Relaxed structures from a DFT study of Cu substituting for W at the (211) twin boundary in C11b WSi2

They can include metastable forms and reference structures, such as a clean host or a free molecule. Learned potentials proposed many of the starting structures, and made any amorphous part.

A periodic cell (CuSi108W53), relaxed in r2SCAN with the first 27 atoms held:
162
Lattice="9.3358 3.9674 0 -2.8725 7.9348 0 0 0 25.8618" pbc="T T T"
W 0.801 2.884 0
Si 3.208 4.11 0
Si 0.976 5.38 0
Si 8.158 5.38 0
W 2.955 6.852 0
Si -1.82 8.077 0
Si 5.362 8.077 0
Si 3.13 9.347 0
W 5.109 10.819 0
Si 2.856 1.69 1.214
Si 5.011 5.657 1.214
Si 7.165 9.625 1.214
W 5.042 3.079 1.57
W 0.015 7.047 1.57
W 7.197 7.046 1.57
Si 0.013 4.447 1.991
Si 7.195 4.447 1.991
Si 2.168 8.414 1.991
Si 0.013 4.447 23.871
Si 7.195 4.447 23.871
Si 2.168 8.414 23.871
W 5.042 3.079 24.292
W 0.015 7.047 24.292
W 7.197 7.046 24.292
Si 2.856 1.69 24.648
Si 5.011 5.657 24.648
Si 7.165 9.625 24.648
Si 0.039 1.906 2.447
Si 2.193 5.873 2.447
Si 4.348 9.84 2.447
W 2.15 3.313 2.962
W 4.304 7.28 2.959
W 6.458 11.249 2.963
Si 4.292 4.708 3.427
Si -0.734 8.677 3.429
Si 6.447 8.676 3.426
Si 4.323 2.174 3.863
Si -0.703 6.143 3.865
Si 6.477 6.141 3.864
W -0.709 3.57 4.344
W 6.47 3.567 4.346
W 1.444 7.536 4.343
Si 1.44 4.985 4.843
Si 8.624 4.984 4.843
Si 3.596 8.948 4.846
Si 1.455 2.444 5.273
Si 3.611 6.408 5.268
Si 5.767 10.377 5.271
W 3.609 3.842 5.777
W -1.413 7.81 5.787
W 5.764 7.802 5.773
Si -1.424 5.236 6.238
Si 5.757 5.232 6.235
Si 0.737 9.206 6.235
Si 5.763 2.697 6.705
Si 0.743 6.664 6.706
Si 7.915 6.667 6.7
W 0.728 4.099 7.165
W 7.905 4.098 7.161
W 2.888 8.059 7.167
Si 0.724 1.532 7.671
Si 2.878 5.496 7.676
Si 5.039 9.46 7.659
Si 2.883 2.943 8.101
Si -2.134 6.918 8.103
Si 5.048 6.911 8.101
W 5.037 4.334 8.628
W 0.021 8.334 8.602
W 7.195 8.33 8.594
Si 2.177 9.694 9.047
Si 0.012 5.769 9.075
Si 7.2 5.757 9.072
Si 0.047 3.225 9.513
Si 7.24 3.221 9.502
Si 2.191 7.202 9.554
W 0.029 0.663 9.958
W 2.185 4.628 9.971
W 4.348 8.597 9.962
Si 2.129 2.051 10.517
Si 4.288 6.045 10.517
Si 6.478 10.01 10.489
Si 4.317 3.542 10.943
Si 6.487 7.458 10.943
Si -0.674 7.497 10.95
W 6.49 4.836 11.361
W -0.699 4.859 11.359
Cu 1.918 8.668 11.498
Si -0.68 2.288 11.715
Si 1.485 6.214 11.743
Si 3.78 10.248 11.752
Si 3.369 2.432 12.75
W 3.522 5.047 12.946
Si -1.684 6.544 12.909
Si 5.537 6.493 12.907
W 1.29 1.105 12.954
Si 1.121 3.818 13.017
Si 8.306 3.824 13.003
W 5.705 8.997 12.953
Si 3.437 7.72 13.362
Si -0.737 2.282 14.145
Si 1.401 6.249 14.111
Si 3.53 10.242 14.1
W -0.765 4.863 14.504
W 6.422 4.856 14.517
W 1.395 8.825 14.48
Si 4.247 3.473 14.881
Si 6.452 7.439 14.937
Si -0.758 7.467 14.919
Si 2.084 2.071 15.345
Si 4.257 6.014 15.383
Si 6.402 9.994 15.367
W 4.279 8.574 15.839
W -0.022 0.649 15.885
W 2.137 4.625 15.873
Si 7.173 3.215 16.346
Si -0.002 3.226 16.354
Si 2.141 7.176 16.363
Si -0.034 5.761 16.789
Si 7.154 5.754 16.8
Si 2.119 9.725 16.777
W 5.004 4.355 17.27
W -0.022 8.332 17.262
W 7.153 8.332 17.274
Si 2.855 2.951 17.753
Si -2.17 6.918 17.763
Si 5.009 6.917 17.759
Si 0.692 1.524 18.196
Si 2.848 5.487 18.196
Si 5.004 9.455 18.205
W 0.696 4.097 18.693
W 7.877 4.093 18.692
W 2.855 8.065 18.686
Si 5.729 2.697 19.157
Si 0.704 6.666 19.162
Si 7.885 6.665 19.165
Si -1.455 5.235 19.626
Si 5.724 5.232 19.622
Si 0.699 9.202 19.62
W 3.578 3.835 20.089
W -1.447 7.804 20.089
W 5.733 7.801 20.09
Si 1.431 2.44 20.59
Si 3.586 6.406 20.591
Si 5.74 10.374 20.591
Si 1.419 4.982 21.019
Si 8.6 4.981 21.019
Si 3.573 8.949 21.018
W -0.728 3.568 21.518
W 6.453 3.567 21.516
W 1.426 7.536 21.515
Si 4.306 2.173 21.998
Si -0.719 6.141 22
Si 6.461 6.14 21.999
Si 4.278 4.707 22.435
Si -0.748 8.675 22.436
Si 6.433 8.675 22.436
W 2.137 3.311 22.901
W 4.291 7.278 22.901
W 6.446 11.245 22.901
Si 0.031 1.904 23.413
Si 2.185 5.872 23.413
Si 4.339 9.839 23.413

A periodic cell (CuSi108W53), relaxed in r2SCAN with the first 27 atoms held:
162
Lattice="9.3358 3.9674 0 -2.8725 7.9348 0 0 0 25.8618" pbc="T T T"
W 0.801 2.884 0
Si 3.208 4.11 0
Si 0.976 5.38 0
Si 8.158 5.38 0
W 2.955 6.852 0
Si -1.82 8.077 0
Si 5.362 8.077 0
Si 3.13 9.347 0
W 5.109 10.819 0
Si 2.856 1.69 1.214
Si 5.011 5.657 1.214
Si 7.165 9.625 1.214
W 5.042 3.079 1.57
W 0.015 7.047 1.57
W 7.197 7.046 1.57
Si 0.013 4.447 1.991
Si 7.195 4.447 1.991
Si 2.168 8.414 1.991
Si 0.013 4.447 23.871
Si 7.195 4.447 23.871
Si 2.168 8.414 23.871
W 5.042 3.079 24.292
W 0.015 7.047 24.292
W 7.197 7.046 24.292
Si 2.856 1.69 24.648
Si 5.011 5.657 24.648
Si 7.165 9.625 24.648
Si 0.032 1.904 2.442
Si 2.187 5.871 2.442
Si 4.341 9.839 2.443
W 2.139 3.311 2.953
W 4.293 7.279 2.954
W 6.447 11.246 2.955
Si 4.28 4.708 3.42
Si -0.748 8.675 3.42
Si 6.434 8.675 3.421
Si 4.309 2.173 3.857
Si -0.719 6.139 3.857
Si 6.462 6.14 3.859
W -0.726 3.567 4.337
W 6.455 3.568 4.338
W 1.428 7.534 4.335
Si 1.421 4.981 4.834
Si 8.602 4.983 4.835
Si 3.576 8.949 4.834
Si 1.433 2.438 5.259
Si 3.588 6.405 5.261
Si 5.742 10.374 5.264
W 3.581 3.834 5.759
W -1.446 7.802 5.759
W 5.736 7.802 5.761
Si -1.454 5.233 6.227
Si 5.727 5.233 6.232
Si 0.704 9.199 6.219
Si 5.735 2.697 6.689
Si 0.71 6.659 6.683
Si 7.887 6.666 6.691
W 0.702 4.095 7.155
W 7.88 4.098 7.156
W 2.854 8.06 7.152
Si 0.696 1.527 7.643
Si 2.85 5.486 7.655
Si 5.002 9.457 7.655
Si 2.863 2.95 8.079
Si -2.169 6.913 8.084
Si 5.011 6.914 8.083
W 5 4.36 8.58
W -0.013 8.321 8.562
W 7.161 8.333 8.578
Si 2.126 9.726 9.05
Si -0.025 5.747 9.056
Si 7.149 5.762 9.058
Si -0.009 3.218 9.522
Si 7.17 3.219 9.499
Si 2.159 7.179 9.492
W -0.024 0.651 9.933
W 2.136 4.603 9.979
W 4.292 8.584 9.959
Si 2.112 2.031 10.402
Si 4.252 6.015 10.476
Si 6.402 9.996 10.464
Si -0.734 7.437 10.892
Si 6.425 7.455 10.93
Si 4.251 3.459 10.986
W 6.404 4.851 11.34
W 1.418 8.805 11.322
W -0.76 4.863 11.371
Si 1.449 6.268 11.72
Si 3.54 10.189 11.706
Si -0.8 2.278 11.751
Cu 1.133 1.014 12.524
Si 8.13 3.712 12.855
Si 1.136 3.937 12.908
W 3.511 5.028 12.931
Si 5.462 6.519 12.939
Si -1.719 6.577 12.946
Si 3.244 7.791 12.925
W 5.683 9.019 12.924
Si 3.123 2.425 12.969
Si -0.671 2.237 14.101
Si 3.596 10.196 14.147
Si 1.477 6.267 14.159
W 6.473 4.846 14.49
W -0.709 4.851 14.476
W 1.465 8.812 14.555
Si 4.31 3.475 14.887
Si -0.72 7.501 14.92
Si 6.49 7.45 14.913
Si 4.295 6.02 15.379
Si 6.449 10.008 15.394
Si 2.145 2.023 15.458
W 2.179 4.607 15.892
W 4.336 8.588 15.896
W 0.03 0.659 15.962
Si 0.032 3.224 16.344
Si 7.219 3.226 16.352
Si 2.196 7.183 16.374
Si 0.007 5.764 16.787
Si 7.191 5.77 16.793
Si 2.169 9.733 16.818
W 5.043 4.368 17.273
W 0.032 8.325 17.312
W 7.196 8.339 17.276
Si 2.898 2.952 17.777
Si -2.125 6.913 17.777
Si 5.047 6.919 17.773
Si 0.736 1.534 18.224
Si 2.883 5.49 18.207
Si 5.036 9.462 18.202
W 0.732 4.101 18.711
W 7.911 4.103 18.703
W 2.889 8.064 18.712
Si 5.767 2.702 19.171
Si 0.738 6.662 19.178
Si 7.917 6.671 19.166
Si -1.426 5.235 19.633
Si 5.756 5.237 19.627
Si 0.731 9.202 19.64
W 3.608 3.838 20.102
W -1.422 7.805 20.107
W 5.761 7.805 20.098
Si 1.455 2.443 20.602
Si 3.611 6.409 20.599
Si 5.764 10.378 20.595
Si 1.441 4.984 21.028
Si 8.622 4.986 21.024
Si 3.596 8.952 21.027
W -0.71 3.569 21.527
W 6.473 3.571 21.525
W 1.446 7.536 21.528
Si 4.324 2.175 22.003
Si -0.705 6.141 22.004
Si 6.477 6.142 22.001
Si 4.293 4.711 22.44
Si -0.735 8.678 22.441
Si 6.446 8.678 22.439
W 2.15 3.315 22.911
W 4.304 7.282 22.909
W 6.457 11.249 22.909
Si 0.04 1.905 23.42
Si 2.195 5.872 23.421
Si 4.349 9.841 23.419

A periodic cell (CuSi108W53), relaxed in r2SCAN with the first 27 atoms held:
162
Lattice="9.3358 3.9674 0 -2.8725 7.9348 0 0 0 25.8618" pbc="T T T"
W 0.801 2.884 0
Si 3.208 4.11 0
Si 0.976 5.38 0
Si 8.158 5.38 0
W 2.955 6.852 0
Si -1.82 8.077 0
Si 5.362 8.077 0
Si 3.13 9.347 0
W 5.109 10.819 0
Si 2.856 1.69 1.214
Si 5.011 5.657 1.214
Si 7.165 9.625 1.214
W 5.042 3.079 1.57
W 0.015 7.047 1.57
W 7.197 7.046 1.57
Si 0.013 4.447 1.991
Si 7.195 4.447 1.991
Si 2.168 8.414 1.991
Si 0.013 4.447 23.871
Si 7.195 4.447 23.871
Si 2.168 8.414 23.871
W 5.042 3.079 24.292
W 0.015 7.047 24.292
W 7.197 7.046 24.292
Si 2.856 1.69 24.648
Si 5.011 5.657 24.648
Si 7.165 9.625 24.648
Si 0.032 1.903 2.446
Si 2.188 5.869 2.437
Si 4.343 9.838 2.443
W 2.138 3.307 2.958
W 4.294 7.276 2.959
W 6.449 11.244 2.963
Si 4.283 4.703 3.416
Si -0.746 8.67 3.421
Si 6.437 8.672 3.425
Si 4.315 2.167 3.85
Si -0.718 6.138 3.861
Si 6.469 6.139 3.86
W 6.459 3.564 4.343
W 1.431 7.531 4.342
W -0.72 3.567 4.357
Si 1.428 4.979 4.829
Si 8.605 4.976 4.843
Si 3.581 8.944 4.838
Si 1.441 2.43 5.261
Si 3.597 6.405 5.257
Si 5.742 10.369 5.269
W 3.594 3.823 5.756
W -1.442 7.798 5.775
W 5.736 7.798 5.769
Si -1.452 5.229 6.237
Si 5.739 5.229 6.223
Si 0.709 9.184 6.221
Si 5.741 2.686 6.696
Si 0.709 6.652 6.699
Si 7.892 6.658 6.704
W 0.717 4.092 7.173
W 7.875 4.087 7.174
W 2.855 8.036 7.179
Si 2.885 5.477 7.579
Si 0.699 1.518 7.667
Si 5.012 9.447 7.67
Si 2.889 2.92 8.046
Si -2.163 6.908 8.098
Si 5.028 6.905 8.098
W 5.006 4.353 8.595
W 0.006 8.312 8.604
W 7.165 8.325 8.584
Si -0.044 5.729 9.073
Si 7.173 5.754 9.08
Si 2.142 9.724 9.082
Si 0.016 3.232 9.513
Si 7.2 3.217 9.525
Si 2.173 7.216 9.521
Cu 2.21 4.516 9.723
W 0.017 0.655 9.968
W 4.3 8.568 9.974
Si 2.121 2.029 10.493
Si 4.248 5.999 10.535
Si 6.414 9.997 10.488
Si 6.437 7.44 10.934
Si 4.317 3.482 10.95
Si -0.718 7.44 10.963
W -0.767 4.839 11.373
W 6.448 4.847 11.368
W 1.426 8.808 11.37
Si 1.521 6.075 11.611
Si -0.69 2.289 11.721
Si 3.609 10.207 11.739
W 1.353 1.109 12.928
Si 3.324 2.588 12.92
Si 8.284 3.832 12.936
Si -1.688 6.544 12.944
Si 5.516 6.535 12.938
W 5.686 9.024 12.926
Si 1.078 3.862 12.996
W 3.531 5.091 12.994
Si 3.256 7.788 12.982
Si -0.708 2.295 14.148
Si 1.459 6.273 14.139
Si 3.597 10.226 14.136
W -0.739 4.878 14.509
W 6.457 4.865 14.507
W 1.405 8.838 14.511
Si 4.298 3.486 14.93
Si -0.731 7.472 14.933
Si 6.454 7.468 14.932
Si 2.118 2.076 15.383
Si 4.274 6.032 15.377
Si 6.422 10.01 15.383
W 0.009 0.668 15.89
W 2.16 4.631 15.89
W 4.315 8.598 15.881
Si 0.022 3.238 16.361
Si 7.203 3.234 16.356
Si 2.171 7.203 16.358
Si -0.005 5.775 16.799
Si 7.174 5.77 16.799
Si 2.148 9.737 16.798
W 5.028 4.375 17.278
W -0.002 8.343 17.283
W 7.18 8.345 17.276
Si 2.877 2.962 17.773
Si -2.15 6.928 17.774
Si 5.03 6.927 17.772
Si 0.71 1.536 18.203
Si 2.864 5.502 18.202
Si 5.018 9.469 18.201
W 0.713 4.106 18.703
W 7.895 4.105 18.701
W 2.87 8.073 18.701
Si 5.747 2.706 19.167
Si 0.72 6.675 19.168
Si 7.902 6.674 19.168
Si -1.441 5.243 19.631
Si 5.741 5.242 19.631
Si 0.714 9.211 19.631
W 3.593 3.844 20.097
W -1.435 7.811 20.097
W 5.747 7.811 20.096
Si 1.442 2.447 20.596
Si 3.597 6.414 20.596
Si 5.751 10.381 20.596
Si 1.43 4.989 21.024
Si 8.611 4.989 21.023
Si 3.585 8.956 21.024
W -0.719 3.573 21.522
W 6.463 3.573 21.522
W 1.435 7.541 21.522
Si 4.315 2.177 22.002
Si -0.713 6.145 22.001
Si 6.469 6.145 22.001
Si 4.285 4.712 22.439
Si -0.742 8.68 22.439
Si 6.439 8.679 22.439
W 2.143 3.315 22.906
W 4.298 7.282 22.906
W 6.452 11.25 22.906
Si 0.035 1.907 23.416
Si 2.189 5.874 23.417
Si 4.343 9.842 23.416

A slab (CuSi108W53), relaxed in r2SCAN with the first 27 atoms held:
162
Lattice="9.3358 3.9674 0 -2.8725 7.9348 0 0 0 38.05" pbc="T T F"
Si 0.029 4.459 16.328
Si 7.211 4.459 16.328
Si 2.183 8.426 16.328
W 5.057 3.091 16.752
W 0.03 7.058 16.752
W 7.212 7.058 16.752
Si 2.868 1.698 17.099
Si 5.023 5.665 17.099
Si 7.177 9.633 17.099
W 0.805 2.892 18.322
Si 3.208 4.113 18.301
Si 0.98 5.388 18.327
Si 8.161 5.387 18.327
W 2.959 6.859 18.322
Si -1.819 8.081 18.301
Si 5.363 8.081 18.301
Si 3.134 9.355 18.327
W 5.113 10.826 18.322
Si 2.838 1.694 19.545
Si 4.993 5.662 19.545
Si 7.147 9.629 19.545
W 5.024 3.082 19.888
W -0.003 7.05 19.888
W 7.179 7.05 19.888
Si 0.002 4.45 20.311
Si 7.183 4.449 20.311
Si 2.156 8.417 20.311
Si 1.235 6.337 6.495
Si 8.416 6.337 6.495
Si 3.389 10.304 6.495
W -0.726 4.824 7.058
W 6.456 4.824 7.058
W 1.429 8.791 7.058
Si 4.273 3.499 7.414
Si -0.754 7.466 7.414
Si 6.428 7.466 7.414
Si 2.177 2.01 7.846
Si 4.332 5.977 7.846
Si 6.486 9.944 7.846
W 0.003 0.664 8.361
W 2.158 4.632 8.361
W 4.312 8.599 8.361
Si 0.028 3.207 8.73
Si 7.209 3.207 8.73
Si 2.182 7.174 8.73
Si 0.004 5.78 9.274
Si 7.185 5.78 9.274
Si 2.158 9.747 9.274
W 5.041 4.368 9.784
W 0.014 8.336 9.784
W 7.195 8.336 9.784
Si 2.884 2.964 10.198
Si -2.143 6.931 10.198
Si 5.038 6.931 10.198
Si 0.731 1.541 10.645
Si 2.885 5.508 10.645
Si 5.04 9.476 10.645
W 0.737 4.11 11.155
W 7.918 4.11 11.155
W 2.891 8.077 11.155
Si 5.768 2.707 11.622
Si 0.741 6.675 11.622
Si 7.923 6.675 11.622
Si -1.421 5.256 12.089
Si 5.76 5.256 12.089
Si 0.733 9.223 12.089
W 3.608 3.851 12.567
W -1.419 7.819 12.567
W 5.763 7.819 12.567
Si 1.462 2.453 13.047
Si 3.616 6.42 13.047
Si 5.771 10.387 13.047
Si 1.448 4.997 13.471
Si 8.629 4.997 13.471
Si 3.602 8.965 13.471
W -0.699 3.583 13.981
W 6.482 3.583 13.981
W 1.456 7.551 13.981
Si 4.332 2.187 14.458
Si -0.695 6.155 14.457
Si 6.487 6.154 14.457
Si 4.301 4.724 14.889
Si -0.726 8.691 14.889
Si 6.455 8.691 14.889
W 2.158 3.326 15.372
W 4.313 7.294 15.372
W 6.467 11.261 15.372
Si 0.05 1.917 15.87
Si 2.204 5.884 15.87
Si 4.358 9.852 15.87
Si 0.021 1.909 20.769
Si 2.177 5.876 20.768
Si 4.33 9.844 20.77
W 2.129 3.316 21.281
W 4.283 7.283 21.282
W 6.436 11.25 21.281
Si 4.271 4.711 21.75
Si -0.758 8.678 21.749
Si 6.423 8.679 21.75
Si 4.302 2.174 22.182
Si -0.727 6.142 22.184
Si 6.455 6.142 22.184
W -0.735 3.569 22.659
W 6.447 3.57 22.66
W 1.42 7.537 22.657
Si 1.413 4.986 23.163
Si 8.594 4.987 23.169
Si 3.568 8.953 23.166
Si 1.428 2.442 23.587
Si 3.584 6.409 23.589
Si 5.737 10.377 23.591
W 3.579 3.839 24.088
W -1.452 7.806 24.085
W 5.733 7.806 24.091
Si -1.456 5.236 24.561
Si 5.728 5.235 24.563
Si 0.701 9.201 24.555
Si 5.732 2.697 25.026
Si 0.703 6.662 25.02
Si 7.881 6.666 25.028
W 0.697 4.098 25.479
W 7.88 4.098 25.491
W 2.856 8.062 25.478
Si 0.706 1.535 25.96
Si 2.854 5.497 25.964
Si 5.008 9.465 25.964
Si 2.861 2.954 26.421
Si -2.165 6.918 26.428
Si 5.011 6.915 26.435
W 5.004 4.351 26.908
W -0.009 8.316 26.886
W 7.159 8.323 26.907
Si -0.031 5.747 27.409
Si 7.153 5.752 27.414
Si 2.129 9.715 27.401
Si 2.135 7.163 27.847
Si -0.036 3.209 27.851
Si 7.152 3.206 27.861
W -0.014 0.651 28.273
W 2.114 4.594 28.29
W 4.276 8.571 28.276
Si 2.142 2.052 28.724
Si 4.274 6.014 28.801
Si 6.43 9.995 28.786
Si 4.311 3.464 29.3
Si -0.711 7.42 29.28
Si 6.432 7.428 29.33
W -0.754 4.908 29.717
W 6.463 4.884 29.705
W 1.403 8.84 29.677
Si -0.749 2.279 30.194
Si 1.433 6.238 30.222
Si 3.579 10.195 30.232
Si 8.538 3.749 30.644
Si 1.341 3.765 30.678
Si 3.519 7.716 30.653
Cu 1.388 1.117 30.804
W 3.53 5.045 31.007
W 5.703 9.057 31.006
Si 3.444 2.555 31.466
Si -1.68 6.545 31.59
Si 5.461 6.572 31.601

A slab (CuSi108W53), relaxed in r2SCAN with the first 27 atoms held:
162
Lattice="9.3358 3.9674 0 -2.8725 7.9348 0 0 0 38.05" pbc="T T F"
Si 0.029 4.459 16.328
Si 7.211 4.459 16.328
Si 2.183 8.426 16.328
W 5.057 3.091 16.752
W 0.03 7.058 16.752
W 7.212 7.058 16.752
Si 2.868 1.698 17.099
Si 5.023 5.665 17.099
Si 7.177 9.633 17.099
W 0.805 2.892 18.322
Si 3.208 4.113 18.301
Si 0.98 5.388 18.327
Si 8.161 5.387 18.327
W 2.959 6.859 18.322
Si -1.819 8.081 18.301
Si 5.363 8.081 18.301
Si 3.134 9.355 18.327
W 5.113 10.826 18.322
Si 2.838 1.694 19.545
Si 4.993 5.662 19.545
Si 7.147 9.629 19.545
W 5.024 3.082 19.888
W -0.003 7.05 19.888
W 7.179 7.05 19.888
Si 0.002 4.45 20.311
Si 7.183 4.449 20.311
Si 2.156 8.417 20.311
Si 1.228 6.302 6.464
Si 8.369 6.326 6.452
Si 3.478 10.242 6.588
W -0.723 4.844 7.047
W 6.439 4.799 7.046
Cu 1.424 8.807 7.25
Si 4.249 3.518 7.375
Si -0.763 7.469 7.41
Si 6.428 7.47 7.401
Si 4.342 5.991 7.833
Si 6.487 9.948 7.823
Si 2.159 2.033 7.862
W 0.035 0.669 8.35
W 2.154 4.66 8.337
W 4.311 8.593 8.378
Si 0.004 3.214 8.721
Si 7.218 3.217 8.751
Si 2.196 7.173 8.77
Si 0.002 5.78 9.27
Si 7.182 5.767 9.254
Si 2.178 9.74 9.332
W 5.023 4.347 9.762
W 0.022 8.34 9.778
W 7.185 8.324 9.775
Si 2.872 2.962 10.206
Si -2.148 6.926 10.195
Si 5.043 6.916 10.21
Si 0.726 1.539 10.64
Si 2.877 5.501 10.645
Si 5.038 9.47 10.654
W 0.729 4.11 11.148
W 7.91 4.106 11.147
W 2.896 8.071 11.169
Si 5.77 2.709 11.635
Si 0.743 6.673 11.627
Si 7.92 6.67 11.62
Si -1.425 5.25 12.086
Si 5.756 5.25 12.086
Si 0.736 9.223 12.09
W 3.606 3.849 12.566
W -1.418 7.817 12.554
W 5.765 7.813 12.567
Si 1.459 2.452 13.047
Si 5.774 10.386 13.049
Si 3.617 6.417 13.054
Si 1.445 4.994 13.472
Si 8.629 4.993 13.469
Si 3.603 8.959 13.478
W -0.698 3.581 13.978
W 6.482 3.581 13.981
W 1.453 7.548 13.984
Si 4.331 2.186 14.46
Si -0.695 6.154 14.456
Si 6.487 6.153 14.457
Si 4.3 4.721 14.891
Si -0.727 8.689 14.887
Si 6.455 8.689 14.89
W 2.158 3.324 15.37
W 4.313 7.292 15.372
W 6.467 11.26 15.369
Si 0.049 1.917 15.871
Si 2.203 5.884 15.871
Si 4.359 9.851 15.874
Si 0.022 1.91 20.77
Si 2.176 5.877 20.77
Si 4.33 9.844 20.771
W 2.128 3.317 21.28
W 4.283 7.285 21.28
W 6.437 11.252 21.28
Si 4.269 4.713 21.75
Si -0.757 8.681 21.75
Si 6.424 8.681 21.75
Si 4.301 2.176 22.184
Si -0.726 6.144 22.184
Si 6.455 6.144 22.184
W -0.735 3.573 22.657
W 6.447 3.572 22.657
W 1.42 7.54 22.657
Si 1.413 4.99 23.167
Si 8.594 4.99 23.167
Si 3.567 8.958 23.167
Si 1.429 2.445 23.589
Si 3.583 6.412 23.589
Si 5.737 10.38 23.589
W 3.577 3.843 24.088
W -1.45 7.811 24.088
W 5.732 7.811 24.088
Si -1.455 5.241 24.561
Si 5.727 5.241 24.561
Si 0.7 9.209 24.561
Si 5.728 2.701 25.028
Si 0.701 6.669 25.028
Si 7.882 6.669 25.028
W 0.697 4.102 25.478
W 7.879 4.102 25.478
W 2.852 8.07 25.478
Si 0.702 1.538 25.961
Si 2.856 5.506 25.961
Si 5.01 9.473 25.961
Si 2.858 2.955 26.433
Si -2.169 6.923 26.433
Si 5.012 6.923 26.433
W 5.01 4.359 26.9
W -0.017 8.326 26.9
W 7.165 8.326 26.9
Si -0.026 5.757 27.409
Si 7.156 5.757 27.409
Si 2.129 9.724 27.409
Si -0.026 3.214 27.858
Si 7.155 3.214 27.858
Si 2.128 7.182 27.858
W -0.025 0.65 28.267
W 2.13 4.618 28.267
W 4.284 8.585 28.267
Si 2.12 2.062 28.781
Si 4.274 6.03 28.781
Si 6.429 9.997 28.781
Si 4.299 3.456 29.321
Si -0.728 7.424 29.321
Si 6.453 7.424 29.321
W -0.753 4.882 29.693
W 6.428 4.882 29.693
W 1.402 8.849 29.693
Si -0.734 2.259 30.209
Si 1.42 6.226 30.209
Si 3.575 10.194 30.209
Si 1.362 3.747 30.639
Si 8.544 3.747 30.639
Si 3.517 7.715 30.639
W 1.39 1.105 30.995
W 3.544 5.073 30.995
W 5.698 9.04 30.995
Si 3.351 2.618 31.558
Si -1.676 6.585 31.558
Si 5.505 6.585 31.558
